Relaxed point defects in Sn3Te7Ca4 (R-3m)

Each is one defect in a periodic cell, named by the atoms that it adds and removes. Nearby atoms may have rearranged, and its site needn't be the most stable one. Unless it was free, the lattice is the bulk crystal's, which may come from another functional.

One interstitial H atom (Ca28HSn21Te49, charge +1), loosely relaxed in r2SCAN+rVV10:
99
Lattice="-8.9775 -7.7747 0 2.2444 -11.6621 0 -4.4887 -2.5916 25.8914" pbc="T T T"
Te -0.005 -5.229 1.829
Te -4.444 -5.143 1.836
Te -6.734 -16.841 1.861
Te -0.003 -12.954 1.859
Te -4.495 -12.945 1.864
Te -2.276 -9.063 1.854
Te -6.792 -9.031 1.956
Ca -0.043 -10.337 3.645
Ca -6.74 -14.25 3.688
Ca -2.252 -14.225 3.688
Ca -9.047 -10.503 3.654
Ca -4.509 -10.36 3.704
Ca -2.254 -6.487 3.694
Ca -6.644 -6.347 3.658
H -8.013 -8.316 3.957
Te -8.957 -7.792 5.424
Te -6.758 -11.654 5.545
Te -2.249 -11.651 5.547
Te -4.508 -7.764 5.548
Te -0.006 -7.774 5.544
Te -4.499 -15.511 5.565
Te -2.286 -3.896 5.562
Sn -9.016 -12.943 7.398
Sn -4.496 -12.912 7.363
Sn -2.222 -9.052 7.418
Sn -4.51 -5.234 7.415
Sn -6.716 -16.713 7.482
Sn -0.113 -13.035 7.483
Sn -6.679 -9.103 7.456
Te -6.724 -14.282 9.256
Te -2.219 -14.235 9.253
Te -8.974 -10.37 9.262
Te -4.499 -10.363 9.276
Te -0.003 -10.36 9.273
Te -6.735 -6.475 9.272
Te -2.244 -6.476 9.273
Ca -8.993 -15.563 11.142
Ca -4.49 -15.563 11.147
Ca -6.744 -11.655 11.14
Ca -2.24 -11.646 11.142
Ca -8.988 -7.773 11.131
Ca -4.493 -7.766 11.138
Ca -2.23 -3.887 11.138
Te -6.74 -16.843 12.943
Te -8.98 -12.961 12.943
Te -4.498 -12.958 12.929
Te -0.008 -12.956 12.944
Te -6.743 -9.067 12.941
Te -4.49 -5.173 12.946
Te -2.263 -9.065 12.956
Ca -8.993 -18.138 14.785
Ca -6.745 -14.25 14.783
Ca -2.259 -14.245 14.786
Ca -8.991 -10.365 14.783
Ca -4.506 -10.366 14.785
Ca -6.746 -6.472 14.783
Ca -2.254 -6.471 14.787
Te -8.997 -15.545 16.619
Te -4.51 -15.542 16.624
Te -11.243 -11.655 16.621
Te -6.756 -11.659 16.621
Te -2.267 -11.657 16.623
Te -8.993 -7.771 16.618
Te -4.508 -7.766 16.616
Sn -6.749 -16.843 18.478
Sn -8.991 -12.956 18.481
Sn -4.498 -12.953 18.483
Sn -11.233 -9.065 18.478
Sn -6.743 -9.065 18.48
Sn -2.256 -9.066 18.482
Sn -4.501 -5.18 18.48
Te -11.233 -14.252 20.349
Te -6.742 -14.254 20.343
Te -2.247 -14.246 20.345
Te -8.984 -10.361 20.343
Te -6.743 -6.481 20.349
Te -8.988 -18.134 20.352
Te -4.493 -10.361 20.356
Ca -8.99 -15.538 22.173
Ca -4.498 -15.548 22.166
Ca -11.23 -11.651 22.168
Ca -6.747 -11.664 22.17
Ca -2.257 -11.653 22.179
Ca -8.998 -7.771 22.173
Ca -4.509 -7.766 22.177
Te -6.75 -16.837 24.025
Te -4.503 -12.962 24.024
Te -8.998 -12.946 24.028
Te -11.244 -9.057 24.033
Te -6.776 -9.079 24.048
Te -4.492 -5.168 24.022
Te -11.247 -16.811 24.052
Sn -8.98 -18.127 25.882
Sn -11.233 -14.266 25.865
Sn -6.757 -14.258 25.875
Sn -2.264 -14.238 25.879
Sn -4.504 -10.396 25.88
Sn -8.979 -10.339 25.857
Sn -6.725 -6.445 25.853

One interstitial H atom (Ca64HSn48Te112, charge -1), relaxed in r2SCAN+rVV10:
225
Lattice="-17.955 0 0 -8.9775 -15.5495 0 -8.9775 5.1832 25.8914" pbc="T T T"
Sn -20.196 -11.659 0.002
Sn -11.227 -11.66 0.003
Sn -6.735 -11.663 0.004
Sn -8.978 -7.772 0.003
Sn -4.491 -7.772 0.003
Sn -15.71 -3.892 0.002
Sn -11.22 -3.886 0.004
Sn -6.733 -3.886 0.001
Sn -2.246 -3.89 0.003
Sn -17.955 -0.001 0.004
Sn -13.467 0.001 0.005
Sn -8.975 0 0.003
Sn -4.49 -0.003 0.004
Te -15.711 -9.067 1.844
Te -22.442 -12.952 1.861
Te -17.948 -12.953 1.857
Te -13.473 -12.957 1.857
Te -8.983 -12.955 1.861
Te -20.199 -9.063 1.857
Te -11.227 -9.064 1.857
Te -6.737 -9.064 1.859
Te -17.958 -5.19 1.857
Te -13.465 -5.187 1.857
Te -8.977 -5.179 1.866
Te -4.491 -5.182 1.866
Te -15.711 -1.299 1.861
Te -11.216 -1.294 1.86
Te -6.733 -1.295 1.867
Te -2.248 -1.299 1.86
Ca -24.687 -14.253 3.706
Ca -15.71 -14.252 3.716
Ca -11.231 -14.254 3.703
Ca -20.188 -14.247 3.702
Ca -22.441 -10.357 3.703
Ca -17.939 -10.353 3.704
Ca -13.483 -10.358 3.704
Ca -8.987 -10.359 3.704
Ca -20.2 -6.479 3.716
Ca -15.709 -6.497 3.706
Ca -11.223 -6.477 3.715
Ca -6.736 -6.479 3.715
Ca -17.956 -2.604 3.703
Ca -13.461 -2.597 3.702
Ca -8.978 -2.588 3.716
Ca -4.487 -2.592 3.715
Te -15.71 -11.67 5.55
Te -24.689 -11.649 5.519
Te -20.169 -11.64 5.516
Te -11.253 -11.649 5.519
Te -15.702 -3.922 5.518
Te -6.733 -3.887 5.55
Te -17.962 -0.012 5.518
Te -13.448 -0.004 5.519
Te -22.447 -7.774 5.553
Te -17.96 -7.769 5.551
Te -13.454 -7.772 5.55
Te -8.978 -7.776 5.552
Te -20.196 -3.887 5.552
Te -11.22 -3.885 5.552
Te -8.977 0.002 5.552
Te -4.486 -0.004 5.551
Sn -26.955 -12.95 7.367
Sn -17.985 -12.966 7.429
Sn -13.443 -12.975 7.427
Sn -22.422 -12.942 7.366
Sn -24.69 -9.101 7.438
Sn -20.225 -9.082 7.429
Sn -15.709 -9.07 7.374
Sn -11.197 -9.092 7.428
Sn -22.44 -5.182 7.417
Sn -17.948 -5.15 7.428
Sn -13.463 -5.155 7.429
Sn -8.98 -5.186 7.417
Sn -20.171 -1.281 7.437
Sn -15.705 -1.319 7.367
Sn -11.246 -1.279 7.438
Sn -6.735 -1.292 7.417
Te -15.707 1.297 9.02
Te -26.899 -10.415 9.296
Te -22.474 -10.408 9.295
Te -17.938 -10.35 9.256
Te -13.482 -10.359 9.255
Te -24.684 -6.486 9.274
Te -20.199 -6.469 9.274
Te -15.705 -6.496 9.256
Te -11.211 -6.48 9.277
Te -22.434 -2.584 9.274
Te -8.984 -2.587 9.274
Te -17.927 -2.536 9.295
Te -13.484 -2.539 9.297
Te -20.145 1.29 9.296
Te -11.278 1.295 9.295
Te -6.737 1.291 9.275
Ca -15.715 -11.662 11.117
Ca -29.222 -11.639 11.099
Ca -20.155 -11.634 11.097
Ca -26.917 -7.81 11.124
Ca -22.449 -7.8 11.122
Ca -17.953 -7.769 11.117
Ca -13.464 -7.777 11.117
Ca -24.687 -3.886 11.115
Ca -20.175 -3.859 11.123
Ca -15.707 -3.936 11.098
Ca -11.238 -3.869 11.123
Ca -22.419 0.007 11.124
Ca -9.014 0.005 11.124
Ca -24.686 -11.975 11.245
Ca -17.684 0.157 11.242
Ca -13.736 0.155 11.246
H -15.712 1.298 12.011
Te -24.681 -9.124 12.934
Te -20.183 -9.052 12.948
Te -15.71 -9.071 12.947
Te -11.234 -9.055 12.95
Te -26.929 -5.189 12.938
Te -22.438 -5.182 12.937
Te -17.961 -5.199 12.948
Te -13.454 -5.205 12.948
Te -20.158 -1.268 12.934
Te -11.27 -1.274 12.936
Te -6.739 -1.294 12.939
Te -8.959 2.593 12.949
Te -13.492 -12.955 12.95
Te -27.14 -12.842 13.039
Te -22.236 -12.84 13.037
Te -15.715 -1.532 13.041
Ca -15.709 1.298 14.435
Ca -24.681 -6.499 14.75
Ca -22.432 -2.578 14.749
Ca -17.953 -10.367 14.774
Ca -13.467 -10.366 14.774
Ca -26.94 -10.318 14.807
Ca -22.426 -10.32 14.809
Ca -20.199 -6.474 14.772
Ca -15.711 -6.48 14.773
Ca -11.216 -6.481 14.773
Ca -17.996 -2.622 14.809
Ca -13.435 -2.628 14.808
Ca -8.997 -2.588 14.751
Ca -20.25 1.283 14.809
Ca -11.177 1.278 14.81
Ca -6.738 1.292 14.773
Te -29.192 -11.653 16.649
Te -24.685 -11.702 16.586
Te -15.712 -11.663 16.63
Te -26.927 -7.754 16.639
Te -22.442 -7.754 16.639
Te -17.957 -7.777 16.629
Te -13.468 -7.775 16.629
Te -24.691 -3.889 16.608
Te -20.224 -3.895 16.639
Te -15.716 -3.908 16.649
Te -11.206 -3.9 16.64
Te -22.466 -0.012 16.639
Te -17.925 0.02 16.587
Te -13.502 0.015 16.587
Te -8.963 -0.019 16.641
Te -20.181 -11.659 16.652
Sn -29.177 -9.069 18.49
Sn -24.684 -9.106 18.462
Sn -20.196 -9.074 18.491
Sn -15.711 -9.07 18.48
Sn -26.919 -5.175 18.494
Sn -22.459 -5.175 18.495
Sn -17.959 -5.184 18.49
Sn -13.472 -5.184 18.492
Sn -24.688 -1.313 18.495
Sn -20.17 -1.275 18.462
Sn -15.713 -1.281 18.452
Sn -11.256 -1.28 18.465
Sn -22.442 2.596 18.491
Sn -17.939 2.586 18.452
Sn -13.478 2.58 18.452
Sn -8.974 2.589 18.492
Te -26.931 -10.367 20.342
Te -22.444 -10.372 20.343
Te -17.957 -2.588 20.344
Te -13.473 -2.588 20.346
Te -20.194 1.298 20.344
Te -15.712 1.296 20.34
Te -11.226 1.295 20.346
Te -31.425 -10.362 20.354
Te -17.953 -10.367 20.354
Te -29.175 -6.476 20.356
Te -24.688 -6.489 20.35
Te -20.207 -6.477 20.359
Te -15.716 -6.479 20.355
Te -26.943 -2.588 20.351
Te -22.437 -2.588 20.352
Te -24.685 1.291 20.359
Ca -31.419 -7.772 22.192
Ca -26.93 -7.779 22.184
Ca -22.446 -7.781 22.185
Ca -17.959 -7.775 22.193
Ca -29.18 -3.885 22.185
Ca -24.688 -3.889 22.179
Ca -20.197 -3.885 22.186
Ca -15.713 -3.883 22.186
Ca -26.935 -0.001 22.185
Ca -22.437 -0.001 22.185
Ca -17.952 0.001 22.181
Ca -13.468 0 22.182
Ca -24.687 3.883 22.192
Ca -20.194 3.886 22.184
Ca -15.71 3.884 22.181
Ca -11.225 3.883 22.185
Te -33.665 -9.072 24.031
Te -29.174 -9.074 24.031
Te -24.687 -9.078 24.029
Te -20.201 -9.075 24.032
Te -31.425 -5.181 24.032
Te -26.932 -5.187 24.025
Te -22.442 -5.185 24.025
Te -17.955 -5.183 24.032
Te -29.182 -1.295 24.028
Te -24.687 -1.297 24.025
Te -20.193 -1.293 24.029
Te -15.711 -1.294 24.028
Te -26.935 2.59 24.031
Te -22.439 2.592 24.031
Te -17.952 2.59 24.028
Te -13.467 2.589 24.028
Sn -24.687 -6.481 25.882
Sn -26.935 -2.591 25.881
Sn -22.441 -2.59 25.881

One interstitial H atom (Ca64HSn48Te112, atomic moments summing to 0.5 μB), relaxed in r2SCAN+rVV10:
225
Lattice="-17.955 0 0 -8.9775 -15.5495 0 -8.9775 5.1832 25.8914" pbc="T T T"
Sn -17.948 -15.545 -0.002
Sn -13.464 -15.545 0.003
Sn -24.685 -11.667 0.007
Sn -20.204 -11.663 0.005
Sn -15.716 -11.656 0
Sn -11.223 -11.663 0.004
Sn -17.955 -7.767 0.005
Sn -13.465 -7.78 -0.002
Sn -8.977 -7.775 0.001
Sn -4.489 -7.774 0.002
Sn -20.193 -3.886 0.007
Sn -6.731 -3.885 0.001
Te -15.64 -1.334 1.765
Te -22.449 -12.972 1.856
Te -17.956 -12.954 1.865
Te -13.472 -12.951 1.862
Te -8.982 -12.967 1.868
Te -20.202 -9.066 1.867
Te -15.711 -9.066 1.864
Te -11.222 -9.071 1.865
Te -6.734 -9.071 1.865
Te -17.944 -5.168 1.855
Te -13.461 -5.186 1.856
Te -8.976 -5.181 1.862
Te -4.488 -5.178 1.864
Te -11.214 -1.294 1.857
Te -6.73 -1.291 1.864
Te -2.236 -1.284 1.868
Ca -24.702 -14.274 3.706
Ca -20.205 -14.253 3.702
Ca -15.712 -14.25 3.707
Ca -11.238 -14.243 3.707
Ca -22.45 -10.376 3.705
Ca -17.955 -10.364 3.705
Ca -13.469 -10.364 3.707
Ca -8.976 -10.371 3.708
Ca -20.192 -6.465 3.705
Ca -15.713 -6.471 3.702
Ca -11.22 -6.478 3.704
Ca -6.733 -6.478 3.705
Ca -17.943 -2.569 3.706
Ca -13.451 -2.598 3.703
Ca -8.976 -2.591 3.704
Ca -4.483 -2.588 3.708
H -16.838 -0.637 3.701
Te -20.2 -11.663 5.548
Te -22.441 -7.775 5.545
Te -17.953 -7.771 5.548
Te -13.466 -7.77 5.548
Te -8.976 -7.775 5.548
Te -15.706 -3.876 5.544
Te -11.215 -3.889 5.549
Te -6.731 -3.886 5.547
Te -13.473 -0.006 5.544
Te -8.979 0 5.548
Te -24.698 -11.671 5.557
Te -15.711 -11.66 5.55
Te -11.224 -11.657 5.556
Te -20.195 -3.873 5.557
Te -18.022 0.041 5.648
Te -4.494 0.002 5.556
Sn -22.45 -12.955 7.407
Sn -17.956 -12.956 7.411
Sn -13.472 -12.953 7.414
Sn -26.96 -12.945 7.447
Sn -24.689 -9.073 7.408
Sn -20.199 -9.068 7.41
Sn -15.711 -9.068 7.411
Sn -11.222 -9.063 7.413
Sn -22.44 -5.179 7.408
Sn -17.958 -5.176 7.407
Sn -13.466 -5.178 7.409
Sn -8.972 -5.185 7.411
Sn -20.223 -1.277 7.448
Sn -15.705 -1.296 7.426
Sn -11.224 -1.296 7.409
Sn -6.738 -1.297 7.413
Te -22.44 -10.365 9.272
Te -17.952 -10.364 9.272
Te -13.464 -10.359 9.274
Te -26.932 -10.347 9.286
Te -24.685 -6.477 9.274
Te -20.194 -6.475 9.272
Te -15.707 -6.474 9.271
Te -11.219 -6.47 9.275
Te -22.458 -2.597 9.286
Te -17.956 -2.587 9.277
Te -13.469 -2.586 9.275
Te -8.979 -2.591 9.275
Te -20.222 1.312 9.307
Te -15.712 1.304 9.276
Te -11.221 1.296 9.27
Te -6.734 1.297 9.274
Ca -24.687 -11.656 11.123
Ca -20.198 -11.662 11.118
Ca -15.71 -11.66 11.12
Ca -29.181 -11.649 11.132
Ca -26.932 -7.763 11.127
Ca -22.442 -7.773 11.119
Ca -17.953 -7.773 11.119
Ca -13.466 -7.771 11.12
Ca -24.696 -3.891 11.128
Ca -20.201 -3.887 11.122
Ca -15.713 -3.886 11.122
Ca -11.223 -3.884 11.124
Ca -22.456 -0.001 11.133
Ca -17.957 0.004 11.122
Ca -13.467 0.005 11.12
Ca -8.979 0.001 11.12
Te -26.933 -12.955 12.948
Te -22.444 -12.955 12.947
Te -24.687 -9.066 12.949
Te -20.198 -9.07 12.946
Te -15.71 -9.069 12.947
Te -22.444 -5.184 12.948
Te -17.956 -5.183 12.947
Te -13.467 -5.181 12.947
Te -20.2 -1.295 12.948
Te -15.711 -1.294 12.947
Te -11.224 -1.292 12.947
Te -8.977 2.592 12.947
Te -13.47 -12.954 12.954
Te -11.224 -9.063 12.953
Te -8.983 -5.179 12.956
Te -6.74 -1.296 12.953
Ca -26.933 -10.365 14.774
Ca -22.442 -10.365 14.774
Ca -17.954 -10.366 14.774
Ca -13.468 -10.364 14.777
Ca -24.687 -6.478 14.778
Ca -20.199 -6.48 14.775
Ca -15.711 -6.478 14.775
Ca -11.226 -6.478 14.78
Ca -22.444 -2.591 14.774
Ca -17.955 -2.59 14.773
Ca -13.467 -2.59 14.774
Ca -8.98 -2.587 14.779
Ca -20.2 1.297 14.774
Ca -15.711 1.297 14.773
Ca -11.222 1.298 14.775
Ca -6.735 1.297 14.777
Te -29.179 -11.662 16.62
Te -24.69 -11.663 16.619
Te -20.201 -11.661 16.621
Te -15.714 -11.662 16.623
Te -26.934 -7.776 16.622
Te -22.443 -7.776 16.622
Te -17.957 -7.775 16.622
Te -13.471 -7.775 16.624
Te -24.689 -3.886 16.621
Te -20.2 -3.887 16.62
Te -15.713 -3.886 16.62
Te -11.226 -3.887 16.622
Te -22.446 0 16.621
Te -17.957 0 16.619
Te -13.47 0.001 16.621
Te -8.982 0.003 16.624
Sn -29.177 -9.07 18.483
Sn -24.685 -9.071 18.48
Sn -20.199 -9.07 18.484
Sn -15.712 -9.071 18.485
Sn -26.933 -5.182 18.482
Sn -22.44 -5.183 18.48
Sn -17.954 -5.181 18.483
Sn -13.467 -5.18 18.484
Sn -24.688 -1.295 18.484
Sn -20.197 -1.295 18.481
Sn -15.712 -1.294 18.484
Sn -11.224 -1.296 18.484
Sn -22.443 2.592 18.483
Sn -17.954 2.592 18.481
Sn -13.467 2.592 18.483
Sn -8.978 2.594 18.484
Te -31.422 -10.364 20.344
Te -26.928 -10.363 20.34
Te -22.444 -10.365 20.345
Te -17.957 -10.364 20.348
Te -29.178 -6.475 20.343
Te -24.685 -6.479 20.339
Te -20.2 -6.477 20.345
Te -15.711 -6.477 20.344
Te -26.935 -2.592 20.344
Te -22.443 -2.596 20.34
Te -17.957 -2.59 20.344
Te -13.469 -2.59 20.347
Te -24.69 1.296 20.344
Te -20.196 1.295 20.339
Te -15.712 1.298 20.345
Te -11.224 1.296 20.345
Ca -31.418 -7.773 22.186
Ca -26.924 -7.769 22.182
Ca -22.441 -7.775 22.186
Ca -17.952 -7.773 22.187
Ca -29.177 -3.887 22.191
Ca -24.688 -3.895 22.182
Ca -20.198 -3.889 22.188
Ca -15.712 -3.888 22.19
Ca -26.933 -0.003 22.186
Ca -22.44 -0.01 22.177
Ca -17.954 0 22.188
Ca -13.466 0.002 22.19
Ca -24.686 3.887 22.185
Ca -20.188 3.891 22.177
Ca -15.708 3.888 22.189
Ca -11.221 3.885 22.188
Te -33.659 -9.072 24.026
Te -29.16 -9.062 24.018
Te -24.682 -9.067 24.029
Te -20.193 -9.072 24.03
Te -31.423 -5.184 24.031
Te -26.932 -5.182 24.03
Te -22.442 -5.188 24.028
Te -17.956 -5.187 24.032
Te -29.177 -1.293 24.032
Te -24.686 -1.313 24.018
Te -20.197 -1.299 24.028
Te -15.71 -1.296 24.03
Te -26.928 2.587 24.026
Te -22.422 2.58 23.998
Te -17.95 2.593 24.028
Te -13.463 2.594 24.032
Sn -17.957 -10.364 25.876
Sn -24.658 1.285 25.855
Sn -20.193 1.294 25.888
Sn -22.418 5.165 25.854
